Relaxed structures: SrPtAl2Si

Films of SrPtAl2Si with (100) faces were cut to different thicknesses. Each has the bulk's composition, and bare surfaces. Indices refer to the conventional cell of the ordered crystal (I4mm). The in-plane lattice was held at the bulk's, and all atoms relaxed.

The (100) surface of SrPtAl2Si (I4mm), 6.3 Å film, relaxed in r2SCAN:
15
Lattice="10.981 0 0 0 4.228 0 0 0 17.213" pbc="T T F"
Si 9.867 2.114 6.423
Sr 5.53 2.114 6.476
Al 2.694 0 6.562
Al 8.467 0 6.615
Pt 1.37 2.114 6.578
Sr 0.038 0 8.607
Si 4.426 0 8.607
Pt 6.912 0 8.607
Al 2.78 2.114 8.607
Al 8.37 2.114 8.607
Al 8.467 0 10.598
Pt 1.37 2.114 10.635
Al 2.694 0 10.652
Sr 5.53 2.114 10.737
Si 9.867 2.114 10.791

The (100) surface of SrPtAl2Si (I4mm), 6.3 Å film, relaxed in PBEsol:
15
Lattice="10.8781 0 0 0 4.2128 0 0 0 17.213" pbc="T T F"
Si 9.791 2.106 6.428
Sr 5.473 2.106 6.508
Al 2.668 0 6.558
Al 8.381 0 6.606
Pt 1.352 2.106 6.577
Sr 0.035 0 8.607
Si 4.391 0 8.607
Pt 6.842 0 8.607
Al 2.757 2.106 8.607
Al 8.295 2.106 8.607
Al 8.381 0 10.607
Pt 1.352 2.106 10.636
Al 2.668 0 10.655
Sr 5.473 2.106 10.705
Si 9.791 2.106 10.785

The (100) surface of SrPtAl2Si (I4mm), 8.4 Å film, relaxed in r2SCAN:
20
Lattice="10.981 0 0 0 4.228 0 0 0 19.3196" pbc="T T F"
Sr 5.461 2.114 6.434
Al 2.668 0 6.514
Si 9.932 2.114 6.48
Al 8.509 0 6.553
Pt 1.409 2.114 6.581
Pt 6.912 0 8.483
Sr 0.059 0 8.647
Si 4.396 0 8.58
Al 8.32 2.114 8.551
Al 2.759 2.114 8.66
Al 8.25 0 10.659
Sr 5.55 2.114 10.673
Si 9.886 2.114 10.74
Al 2.829 0 10.768
Pt 1.421 2.114 10.836
Pt 6.899 0 12.739
Si 4.442 0 12.84
Al 3.018 2.114 12.766
Al 8.159 2.114 12.806
Sr 10.952 0 12.886

The (100) surface of SrPtAl2Si (I4mm), 8.4 Å film, relaxed in PBEsol:
20
Lattice="10.8781 0 0 0 4.2128 0 0 0 19.3196" pbc="T T F"
Al 2.654 0 6.521
Al 8.42 0 6.546
Sr 5.396 2.106 6.473
Si 9.852 2.106 6.48
Pt 1.396 2.106 6.587
Pt 6.836 0 8.485
Sr 0.052 0 8.638
Si 4.368 0 8.599
Al 8.244 2.106 8.554
Al 2.733 2.106 8.671
Al 8.172 0 10.649
Sr 5.491 2.106 10.681
Si 9.807 2.106 10.72
Al 2.805 0 10.766
Pt 1.397 2.106 10.834
Pt 6.835 0 12.732
Si 4.413 0 12.84
Sr 10.835 0 12.847
Al 2.981 2.106 12.774
Al 8.093 2.106 12.798

The (100) surface of SrPtAl2Si (I4mm), 10.5 Å film, relaxed in r2SCAN:
25
Lattice="10.981 0 0 0 4.228 0 0 0 21.4261" pbc="T T F"
Al 2.677 0 6.449
Sr 5.521 2.114 6.398
Pt 1.397 2.114 6.507
Si 9.896 2.114 6.478
Al 8.49 0 6.551
Si 4.413 0 8.549
Pt 6.912 0 8.505
Sr 0.041 0 8.612
Al 2.776 2.114 8.568
Al 8.334 2.114 8.593
Al 2.816 0 10.713
Al 8.217 0 10.713
Pt 1.457 2.114 10.713
Sr 5.511 2.114 10.713
Si 9.896 2.114 10.713
Sr 0.041 0 12.814
Al 8.334 2.114 12.833
Si 4.413 0 12.877
Pt 6.912 0 12.921
Al 2.776 2.114 12.858
Al 8.49 0 14.875
Pt 1.397 2.114 14.919
Si 9.896 2.114 14.948
Al 2.677 0 14.977
Sr 5.521 2.114 15.028

The (100) surface of SrPtAl2Si (I4mm), 10.5 Å film, relaxed in PBEsol:
25
Lattice="10.8781 0 0 0 4.2128 0 0 0 21.4261" pbc="T T F"
Sr 5.457 2.106 6.436
Al 2.662 0 6.457
Al 8.402 0 6.547
Pt 1.381 2.106 6.517
Si 9.817 2.106 6.487
Pt 6.842 0 8.513
Sr 0.032 0 8.614
Si 4.382 0 8.563
Al 2.748 2.106 8.579
Al 8.261 2.106 8.601
Al 2.792 0 10.713
Al 8.139 0 10.713
Pt 1.43 2.106 10.713
Sr 5.45 2.106 10.713
Si 9.821 2.106 10.713
Sr 0.032 0 12.812
Al 2.748 2.106 12.847
Al 8.261 2.106 12.825
Si 4.382 0 12.863
Pt 6.842 0 12.913
Al 8.402 0 14.879
Pt 1.381 2.106 14.909
Si 9.817 2.106 14.939
Al 2.662 0 14.969
Sr 5.457 2.106 14.99

The (100) surface of SrPtAl2Si (I4mm), 12.6 Å film, relaxed in r2SCAN:
30
Lattice="10.981 0 0 0 4.228 0 0 0 23.5326" pbc="T T F"
Sr 5.486 2.114 6.387
Al 2.679 0 6.453
Al 8.491 0 6.54
Pt 1.393 2.114 6.53
Si 9.902 2.114 6.464
Pt 6.91 0 8.477
Sr 0.056 0 8.603
Si 4.413 0 8.551
Al 2.785 2.114 8.58
Al 8.331 2.114 8.572
Al 8.245 0 10.65
Al 2.821 0 10.734
Pt 1.455 2.114 10.725
Sr 5.484 2.114 10.68
Si 9.93 2.114 10.716
Si 4.439 0 12.817
Pt 6.946 0 12.807
Al 8.311 2.114 12.799
Sr 10.975 0 12.852
Al 2.754 2.114 12.883
Sr 5.547 2.114 14.929
Al 2.84 0 14.96
Al 8.276 0 14.952
Si 9.904 2.114 14.982
Pt 1.42 2.114 15.056
Pt 6.883 0 17.003
Al 3.001 2.114 16.993
Si 4.412 0 17.068
Sr 10.977 0 17.145
Al 8.17 2.114 17.08

The (100) surface of SrPtAl2Si (I4mm), 12.6 Å film, relaxed in PBEsol:
30
Lattice="10.8781 0 0 0 4.2128 0 0 0 23.5326" pbc="T T F"
Sr 5.424 2.106 6.432
Al 2.664 0 6.466
Al 8.405 0 6.537
Pt 1.381 2.106 6.54
Si 9.827 2.106 6.484
Pt 6.838 0 8.483
Sr 0.05 0 8.608
Si 4.382 0 8.574
Al 2.757 2.106 8.596
Al 8.255 2.106 8.586
Al 8.163 0 10.649
Al 2.797 0 10.739
Pt 1.433 2.106 10.732
Sr 5.421 2.106 10.689
Si 9.851 2.106 10.715
Si 4.412 0 12.818
Pt 6.872 0 12.801
Sr 10.86 0 12.844
Al 8.236 2.106 12.794
Al 2.724 2.106 12.884
Al 2.816 0 14.947
Al 8.196 0 14.937
Sr 5.489 2.106 14.925
Pt 1.399 2.106 15.049
Si 9.821 2.106 14.958
Si 4.388 0 17.049
Pt 6.82 0 16.992
Al 2.965 2.106 16.995
Sr 10.863 0 17.101
Al 8.103 2.106 17.066
